Relaxed structures: amorphous Ge26Se57S17

A learned potential made each cell by melting and quenching, and DFT then relaxed it at 0 K.

A cell of the glass, with its volume free (26 Ge, 17 S and 57 Se atoms), relaxed in r2SCAN+rVV10:
100
Lattice="14.303 0 0 0 14.303 0 0 0 14.303" pbc="T T T"
S 7.382 4.585 0.123
Ge 2.723 6.231 0.312
Se 11.319 7.418 0.364
Se 12.297 11.177 0.423
Se 3.907 3.084 0.869
Ge 2.143 11.559 1.325
S 4.394 11.751 1.269
Se 4.871 6.833 1.391
Ge 5.732 4.425 1.645
S 7.912 1.417 1.825
Se 2.153 4.446 1.778
Se 9.465 14.14 1.778
Se 1.554 9.311 1.965
Se 4.709 13.669 2.29
Ge 12.51 7.148 2.419
Se 12.198 2.679 2.466
Se 1.557 0.581 2.974
Se 0.183 6.29 3.064
Se 0.986 12.589 3.123
Se 10.439 6.271 3.31
Se 10.57 10.267 3.252
Ge 10.766 1.008 3.39
Se 7.284 8.37 3.605
Se 12.703 9.364 3.666
Ge 13.774 1.443 3.788
Se 6.343 4.189 3.797
Ge 9.556 8.293 4.144
Se 7.674 12.124 4.378
Ge 5.389 12.783 4.391
Se 12.36 13.915 4.435
Se 4.368 10.677 4.78
Se 9.23 1.995 4.974
Se 3.678 3.474 5.116
Ge 6.645 10.119 5.096
Se 14.205 3.214 5.307
Se 4.541 0.263 5.696
Se 2.804 7.404 5.659
Ge 12.287 8.599 6.039
Ge 4.019 5.471 6.333
Se 6.24 6.342 6.335
S 10.09 8.443 6.33
Se 1.832 2.663 6.481
Se 13.624 6.681 6.475
Se 1.275 12.672 6.468
S 0.783 10.552 6.565
S 10.499 1.87 6.761
Se 6.942 3.156 7.185
Se 12.939 10.541 7.222
S 7.104 9.806 7.251
Ge 6.069 0.964 7.38
S 7.674 13.753 7.461
Se 3.35 8.564 7.63
Ge 5.712 8.125 7.791
Se 8.78 5.893 8.246
Ge 9.451 0.524 8.254
Se 3.634 5.096 8.652
Se 1.655 13.245 8.723
Ge 13.249 6.564 8.855
Se 10.675 12.896 8.949
Ge 5.425 3.584 8.978
Se 3.894 12.603 8.962
Se 4.777 1.338 9.364
Se 11.709 8.29 9.424
S 12.088 4.786 9.567
Ge 10.457 6.296 9.851
Se 9.049 2.088 9.982
Se 4.008 10.54 10.043
Se 6.145 8.041 10.144
Se 1.687 2.841 10.186
Ge 7.488 6.093 10.211
Se 0.894 6.7 10.219
S 7.226 12.301 10.493
S 12.539 1.357 10.772
S 6.377 4.279 10.885
Ge 9.432 12.342 10.902
Se 13.321 11.764 11.305
Se 9.852 10.098 11.526
Ge 1.14 4.719 11.565
Ge 10.5 1.349 11.695
S 9.179 6.308 11.689
Se 1.766 1.214 11.897
Se 4.294 10.958 12.32
Se 3.248 5.501 12.423
Se 6.62 1.44 12.472
Ge 13.851 1.702 12.545
Ge 12.001 10.218 12.545
Ge 6.394 12.087 12.555
Se 12.548 7.883 12.73
Se 9.929 13.633 12.793
Se 13.824 4.031 13.18
Se 10.301 2.97 13.409
Ge 13.702 12.631 13.498
S 5.759 14.045 13.529
Se 5.614 7.857 13.579
S 1.617 12.374 13.626
Se 7.654 8.91 13.659
Ge 8.075 2.473 14.126
S 13.166 0.396 14.225
Se 1.606 8.265 14.155
S 7.467 11.039 14.269

A cell of the glass, with its volume free (26 Ge, 17 S and 57 Se atoms), relaxed in r2SCAN+rVV10:
100
Lattice="14.4571 0 0 0 14.4571 0 0 0 14.4571" pbc="T T T"
Se 11.413 1.532 0.055
S 1.377 11.947 0.071
Se 8.78 12.781 0.149
Se 4.852 4.684 0.222
Se 13.768 6.451 0.348
Ge 0.377 8.594 0.293
S 6.084 2.913 0.618
Se 2.762 8.815 0.597
Se 7.844 9.402 0.585
S 1.416 3.21 0.771
S 10.758 3.52 0.921
Se 13.388 10.294 1.201
Ge 10.018 0.017 1.301
Se 5.984 6.323 1.478
Se 0.554 1.444 1.789
Se 11.469 9.163 1.918
Se 4.019 13.776 2.008
Ge 2.395 12.046 2.065
S 11.547 13.406 2.542
Se 8.443 1.136 2.614
Se 3.225 9.856 2.614
Ge 1.972 4.144 2.77
Ge 9.919 2.981 2.906
Se 2.536 6.33 2.921
Ge 2.541 0.867 3.065
Se 8.018 12.038 3.304
S 3.62 2.731 3.493
Se 0.566 12.706 3.469
Se 14.385 3.512 3.928
S 8.784 4.633 3.868
Ge 10.257 12.463 4.131
Se 11.36 2.447 4.737
Se 12.551 7.017 4.763
Se 11.358 10.461 4.784
Se 6.724 8.67 4.862
Se 1.713 14.135 4.948
Se 6.598 12.733 5.015
S 1.123 8.82 5.194
Se 3.452 5.696 5.527
Se 8.918 8.171 5.462
Se 14.015 5.257 5.567
Ge 9.61 3.681 5.747
Ge 1.52 6.814 6.055
Ge 6.389 10.65 6.167
Se 10.554 13.62 6.195
Se 8.152 2.056 6.645
S 6.709 5.571 6.559
Se 12.347 8.021 6.849
Ge 11.804 11.681 6.754
S 14.071 11.751 6.819
Ge 14.283 9.521 6.875
Se 4.493 2.869 7.157
Ge 8.536 6.624 7.242
Se 4.268 10.494 7.234
Se 10.372 5.135 7.449
Ge 6.663 3.623 7.645
S 7.94 10.873 7.747
Se 3.567 4.888 7.944
Se 1.346 6.788 8.465
Se 0.181 2.944 8.624
Se 4.955 8.679 8.565
S 12.51 0.009 8.704
Se 6.633 0.212 8.845
Se 0.912 9.087 8.911
Se 11.331 10.781 8.906
Se 1.723 13.772 9.147
Ge 7.144 9.406 9.216
Se 8.502 7.477 9.459
Ge 14.414 0.801 9.623
Se 7.132 3.978 9.971
Se 5.269 13.124 10.044
Ge 11.907 12.803 10.074
Ge 6.197 1.878 10.475
Ge 3.439 0.079 10.626
S 3.966 2.231 10.585
Ge 14.126 3.582 10.862
Se 12.278 6.609 10.951
Se 9.907 13.43 11.134
Se 3.316 10.887 11.213
Se 7.38 10.578 11.268
Se 11.922 4.328 11.354
Se 1.26 5.1 11.703
Se 13.596 12.335 11.721
Se 14.214 1.452 11.891
Ge 5.313 10.075 12.27
S 6.996 0.951 12.357
Ge 14.115 6.695 12.447
Se 0.605 8.835 12.379
Se 5.086 7.737 12.517
S 10.794 10.029 12.615
S 8.429 6.4 12.827
S 2.949 14.36 12.795
Ge 10.482 12.213 13.079
Ge 3.195 12.205 13.198
Se 7.654 2.68 13.529
Se 12.589 13.141 13.693
Ge 6.885 7.436 14.071
Se 10.179 6.567 14.158
Se 5.255 11.512 14.171
Ge 10.102 8.922 14.422

A cell of the glass, with its volume free (26 Ge, 17 S and 57 Se atoms), relaxed in r2SCAN+rVV10:
100
Lattice="14.358 0 0 0 14.358 0 0 0 14.358" pbc="T T T"
S 14.192 13.457 0.037
Ge 1.43 11.908 0.233
Se 6.207 3.456 0.356
Se 1.931 2.253 0.551
Se 0.735 9.654 0.844
Se 5.112 9.794 0.793
Se 11.065 0.637 0.898
Se 7.516 12.884 0.951
S 4.128 6.368 1.212
Se 11.476 7.951 1.223
Ge 9.896 9.954 1.236
Se 11.587 11.631 1.223
Ge 1.105 0.232 1.523
Se 9.04 1.669 1.542
Se 12.945 3.797 1.451
Se 7.864 6.807 1.738
Ge 5.716 7.782 1.934
Ge 12.999 9.848 1.873
Se 2.806 12.949 1.872
Se 2.394 3.515 2.437
Ge 12.374 1.776 2.544
Ge 0.255 4.489 2.962
S 0.345 6.753 3.039
S 8.59 9.847 3.034
Ge 7.754 11.96 3.127
Se 14.205 0.591 3.464
S 5.734 4.528 4.116
Se 12.379 9.431 4.123
Se 7.868 4.043 4.192
Se 5.281 8.368 4.181
Se 9.094 13.522 4.222
Se 11.123 5.848 4.263
Se 5.698 11.88 4.333
Se 11.019 2.007 4.484
Ge 13.083 7.167 4.564
Se 0.964 11.925 4.874
Se 0.031 3.833 5.224
Ge 12.032 3.956 5.364
Ge 5.67 6.367 5.402
Se 3.405 13.973 5.596
Se 5.141 1.221 5.853
Se 1.252 9.817 5.94
Se 8.033 2.801 6.226
Se 13.518 12.693 6.318
Se 8.936 12.517 6.383
Ge 6.67 11.727 6.504
Se 7.616 6.509 6.819
S 13.627 7.073 6.766
Se 3.846 6.227 6.863
Se 0.103 0.411 6.993
S 6.701 9.575 7.168
Se 11.682 7.639 7.572
Se 11.856 10.08 7.631
Se 11.469 3.873 7.671
Se 2.202 14.122 7.652
Ge 7.06 4.44 7.777
Ge 5.958 0.49 7.96
Se 4.662 4.312 8.065
Se 0.924 10.337 8.201
Se 13.728 3.503 8.332
Se 5.353 12.588 8.302
Se 11.466 13.486 8.323
Se 8.293 0.802 8.461
Se 2.93 9.693 9.285
Ge 7.533 9.869 9.254
Se 8.72 11.914 9.348
Ge 10.494 10.351 9.535
S 9.228 8.45 9.706
Se 5.091 1.767 9.812
S 8.009 4.282 9.844
Se 1.736 5.819 9.819
Ge 7.42 2.158 10.198
Ge 12.25 14.161 10.361
Ge 13.177 3.33 10.609
Ge 1.985 8.014 10.677
Se 0.272 13.945 10.676
Se 5.819 9.719 10.937
S 11.576 1.888 11.058
S 12.086 5.223 11.139
Se 14.05 8.627 11.054
Se 11.717 10.899 11.53
Se 0.332 11.682 11.464
S 0.731 2.77 11.622
Ge 1.586 4.799 11.936
Se 6.171 11.736 12.071
Se 10.986 13.038 12.071
Se 8.174 1.022 12.159
Ge 13.273 6.739 12.273
Se 2.465 11.695 12.458
S 3.106 8.234 12.633
S 3.601 4.392 12.748
S 6.362 6.724 12.657
Se 11.268 7.703 13.22
Se 9.393 4.64 13.321
Ge 4.259 6.457 13.33
S 0.47 5.871 13.584
S 8.803 9.72 13.669
Ge 8.273 2.624 13.883
Ge 7.363 5.47 14.208
Ge 6.956 10.89 14.156

A cell of the glass, with its volume free (26 Ge, 17 S and 57 Se atoms), relaxed in r2SCAN+rVV10:
100
Lattice="14.3125 0 0 0 14.3125 0 0 0 14.3125" pbc="T T T"
S 14.236 0.631 0.19
Se 6.311 4.475 0.397
Ge 11.383 3.309 0.508
Ge 1.104 10.532 0.492
Se 9.792 5.073 0.748
Ge 3.968 4.573 0.937
Se 6.984 12.316 0.913
Se 3.438 6.872 1.029
Se 0.31 4.866 1.245
Ge 6.761 0.345 1.258
Se 11.371 6.708 1.297
Se 8.256 8.189 1.824
Se 2.113 12.198 1.843
Se 14.254 9.055 1.937
Ge 0.229 13.623 1.957
S 12.574 12.593 2.079
Se 8.79 1.271 2.197
S 6.137 8.98 2.218
S 11.997 2.615 2.57
Se 4.918 0.552 2.725
S 3.433 3.561 2.854
Ge 13.254 4.391 3.153
Ge 13.068 10.754 3.215
Se 10.987 9.633 3.379
S 7.773 2.856 3.51
Se 11.9 6.327 3.547
Se 5.96 5.941 3.674
Se 9.563 11.451 3.694
Se 0.809 0.67 3.791
Se 1.909 6.867 3.889
S 6.151 9.507 4.116
Se 5.823 13.14 4.101
Ge 3.704 5.326 4.211
Se 9.288 3.835 4.702
Se 11.641 0.162 5.051
Se 14.161 3.958 5.347
Se 6.406 7.475 5.299
Se 14.092 11.329 5.3
Ge 13.872 13.7 5.352
Ge 0.773 6.148 5.845
Se 3.644 1.464 5.959
Se 9.219 11.366 6.019
Ge 4.541 13.564 6.064
Se 13.473 7.841 6.289
S 3.018 11.942 6.324
Se 8.317 0.449 6.353
Se 3.735 4.522 6.441
Ge 10.26 13.45 6.664
Ge 9.069 2.625 6.8
Se 9.845 8.118 6.963
Se 2.512 6.238 7.47
Se 0.075 0.133 7.562
Se 10.37 5.928 7.653
Ge 2.089 1.384 7.82
Se 7.156 3.658 7.804
S 5.217 9.428 7.807
S 5.858 13.014 7.806
Ge 4.297 11.437 8.08
Se 11.026 2.787 8.156
S 0.827 3.145 8.589
Ge 13.594 7.981 8.655
Se 6.855 6.87 8.928
Se 11.152 13.294 8.886
Ge 10.303 9.202 9.036
Se 8.597 10.847 9.171
Se 12.525 10.028 9.251
Ge 6.796 9.209 9.413
S 1.365 8.122 9.49
Se 3.566 0.832 9.586
Ge 8.999 6.128 9.622
S 13.043 6.043 9.66
Ge 10.513 1.107 9.791
Ge 7.583 3.064 10.051
Se 3.063 11.209 10.052
Se 8.231 0.82 10.326
Se 1.754 3.988 10.444
Ge 0.767 6.193 10.543
Ge 2.423 13.407 10.658
Se 5.414 3.512 10.819
Se 0.069 13.806 10.783
Se 10.042 7.788 10.921
S 9.084 4.403 11.033
Se 4.165 6.64 11.571
Se 6.061 9.721 11.636
Se 11.839 1.333 11.794
Se 6.086 7.588 12.548
S 0.635 6.712 12.732
Ge 0.582 13.383 13.041
Se 2.947 13.434 12.974
Ge 5.395 2.998 13.121
Ge 2.678 7.472 13.193
Se 6.242 0.812 13.298
S 13.953 11.377 13.347
Se 8.485 12.392 13.394
Se 2.959 9.807 13.497
Se 10.267 1.551 13.626
S 3.211 3.206 13.658
Se 13.369 3.966 13.725
Se 8.919 8.84 14.017
Se 10.095 10.899 14.143

A cell of the glass, with its volume free (26 Ge, 17 S and 57 Se atoms), relaxed in r2SCAN+rVV10:
100
Lattice="14.5364 0 0 0 14.5364 0 0 0 14.5364" pbc="T T T"
Ge 7.84 2.872 0.034
Se 3.541 5.026 0.06
Ge 4.308 7.276 0.142
Se 14.02 9.593 0.102
Se 2.455 1.878 0.206
Ge 7.33 9.134 0.151
S 9.79 2.04 0.741
Se 13.377 1.056 0.878
Se 7.86 11.262 1.031
S 2.796 8.622 1.07
Ge 12.599 11.161 1.125
Se 11.04 5.888 1.301
Se 6.311 7.409 1.462
S 2.488 12.311 1.531
Se 6.149 3.296 1.675
Se 11.249 9.503 2.138
Se 2.134 2.698 2.406
Se 0.171 5.961 2.488
Se 9.172 5.294 2.591
Se 13.771 12.452 2.711
Ge 9.883 3.019 2.762
Ge 9.349 10.73 2.773
S 5.428 14.317 2.958
Ge 12.494 5.397 3.102
Ge 3.464 8.71 3.209
Se 4.826 10.647 3.348
Ge 6.42 1.743 3.438
Se 9.778 12.992 3.366
Se 12.106 3.067 3.623
Se 1.68 0.844 3.729
Se 4.487 6.664 3.924
Ge 11.953 12.638 4.209
Se 8.645 1.693 4.302
Se 8.482 9.11 4.274
Se 1.483 9.158 4.408
Ge 3.886 0.385 4.502
Ge 0.874 6.88 4.569
Se 11.91 6.86 4.88
Ge 6.478 10.199 4.978
Se 5.03 2.344 5.26
Se 2.797 5.674 5.288
S 11.828 10.94 5.681
Se 12.624 14.388 5.694
Se 7.074 12.354 5.859
Se 3.786 13.151 6.078
Se 13.776 6.434 6.236
S 0.487 11.65 6.716
S 5.998 9.2 6.938
Ge 12.945 12.393 6.944
Se 8.546 3.891 6.971
S 10.392 2.668 7.311
Ge 1.791 13.338 7.318
Se 9.178 14.064 7.388
Se 0.922 0.995 7.641
Ge 7.061 11.005 7.798
Se 10.69 6.818 8.099
Se 9.293 10.309 8.317
S 2.878 1.676 8.446
Se 2.992 6.162 8.604
S 9.9 1.27 8.663
Ge 9.078 5.26 8.845
Ge 10.088 12.455 8.882
S 12.328 12.515 9.058
Se 1.916 8.154 9.231
S 2.394 12.697 9.387
Se 5.949 14.182 9.358
Se 6.019 11.886 9.777
Ge 3.602 14.5 9.771
Se 7.231 6.286 9.979
Se 11.271 7.592 10.229
Se 3.893 5.155 10.531
S 9.827 4.009 10.552
Se 13.839 9.878 10.768
Se 12.974 6.111 10.868
Ge 0.242 7.675 10.88
Se 9.539 13.097 11.13
Se 1.894 4.061 11.204
Se 6.194 2.805 11.375
Ge 7.84 4.524 11.453
Se 14.405 1.715 11.675
Se 8.448 11.173 11.796
Se 12.177 0.955 11.867
Se 3.386 0.756 12.025
Se 4.939 7.86 12.464
Se 2.628 10.578 12.522
Ge 0.3 10.726 12.731
Se 0.411 13.121 12.673
Se 7.439 1.371 12.757
S 1.276 7.453 12.882
Se 10.195 9.863 12.947
Se 5.76 9.958 13.105
Ge 1.589 5.285 13.229
S 4.426 13.736 13.185
S 8.958 8.142 13.465
Ge 12.929 14.099 13.638
Se 8.052 5.082 13.73
Ge 0.229 2.323 13.999
Ge 2.764 12.424 14.022
S 14.245 4.492 14.155
Se 11.3 12.515 14.181

A cell of the glass, with its volume free (26 Ge, 17 S and 57 Se atoms), relaxed in r2SCAN+rVV10:
100
Lattice="14.4965 0 0 0 14.4965 0 0 0 14.4965" pbc="T T T"
Ge 5.148 3.016 0.271
Se 8.076 13.39 0.318
Se 1.272 7.515 0.601
Se 8.595 5.738 0.71
Se 12.27 11.9 0.967
Ge 12.64 14.237 1.093
Se 2.329 5.427 1.278
Se 12.237 7.079 1.444
Se 0.383 0.426 1.551
Se 3.341 2.685 1.864
Se 6.89 3.041 1.886
Ge 10.074 6.67 2.342
Se 4.951 13.997 2.254
Se 5.413 10.115 2.362
Se 11.006 0.706 2.528
Se 7.252 13.567 2.511
S 1.925 11.666 2.602
Ge 4.089 11.935 3.135
S 9.132 8.52 3.322
Ge 0.845 13.487 3.383
Ge 5.095 3.048 3.465
Ge 2.728 5.835 3.576
Se 10.31 5.025 4.027
Se 2.796 8.161 3.995
Se 0.607 4.943 4.293
Se 13.374 12.641 4.38
Ge 12.193 0.204 4.526
S 4.605 4.993 4.504
Se 8.015 5.282 4.49
Se 13.523 7.493 4.612
Ge 6.083 10.202 4.643
Se 13.52 2.149 4.723
Se 12.265 9.47 4.821
Se 5.695 1.337 5.095
Se 2.193 14.409 5.122
Ge 8.311 7.542 5.156
Se 8.263 11.097 5.174
Se 4.443 11.681 5.482
Ge 1.108 8.119 5.679
Se 6.094 8.124 5.761
Ge 0.689 1.391 6.237
Se 10.62 14.116 6.218
S 8.881 2.865 6.32
S 1.056 10.162 6.517
Ge 0.823 4.826 6.666
Se 6.723 2.517 6.865
Ge 11.236 8.968 6.894
Se 2.29 3.019 6.967
S 9.564 7.5 7.022
S 7.599 11.4 7.232
Se 7.444 13.651 7.307
Se 10.26 1.588 7.428
Se 1.867 6.751 7.504
S 13.358 4.388 7.643
S 14.182 0.693 8.124
S 12.837 7.96 8.113
Se 10.661 10.946 8.082
Ge 14.123 9.762 8.228
Se 12.858 11.781 8.277
Se 4.001 0.695 8.435
Ge 5.781 13.731 8.986
Ge 13.894 2.731 9.071
Se 4.773 11.602 9.161
Se 5.222 3.258 10.294
Se 0.832 9.546 10.26
Se 0.963 11.903 10.296
Se 1.223 3.526 10.441
Se 4.184 8.447 10.413
Se 2.976 0.362 10.528
Se 11.988 2.579 10.452
Se 7.768 9.877 10.501
Ge 3.226 12.483 10.72
S 7.274 6.291 10.831
S 6.775 14.122 10.985
Se 11.333 8.804 11.317
Ge 6.318 8.23 11.44
Ge 6.164 1.624 11.733
Ge 6.367 4.569 11.921
S 10.271 12.214 12
Se 13.22 5.98 12.085
Ge 9.506 10.108 12.103
Ge 13.052 3.623 12.334
Se 13.659 13.557 12.299
S 0.595 2.671 12.375
Se 8.004 2.928 12.54
Ge 3.527 8.61 12.704
Se 1.79 7.023 12.875
Se 12.747 9.526 13.044
Se 3.863 12.217 12.998
Ge 12.207 11.833 13.078
Se 9.587 6.765 13.329
Se 12.161 0.548 13.409
S 4.847 1.208 13.51
Se 2.376 10.518 13.555
S 5.055 5.002 13.7
Se 5.676 8.433 13.708
Ge 11.708 5.916 13.916
S 7.304 11.498 14.049
Se 11.685 3.559 14.261
Se 8.731 9.799 14.336
